Relaxed crystal structures

NbCrSi (P-62m), no spin, relaxed in r2SCAN:
{"group": "P-62m", "cell": {"a": 6.613, "c": 3.299}, "sites": [["Nb", "3g", 0.5952, 0, 0.5], ["Cr", "3f", 0.2541, 0, 0], ["Si", "2c", "1/3", "2/3", 0], ["Si", "1b", 0, 0, 0.5]]}

NbBeB (P63/mmc), relaxed in PBEsol:
{"group": "P6_3/mmc", "cell": {"a": 3.257, "c": 6.467}, "sites": [["Nb", "2a", 0, 0, 0], ["Be", "2c", "1/3", "2/3", 0.25], ["B", "2d", "1/3", "2/3", 0.75]]}
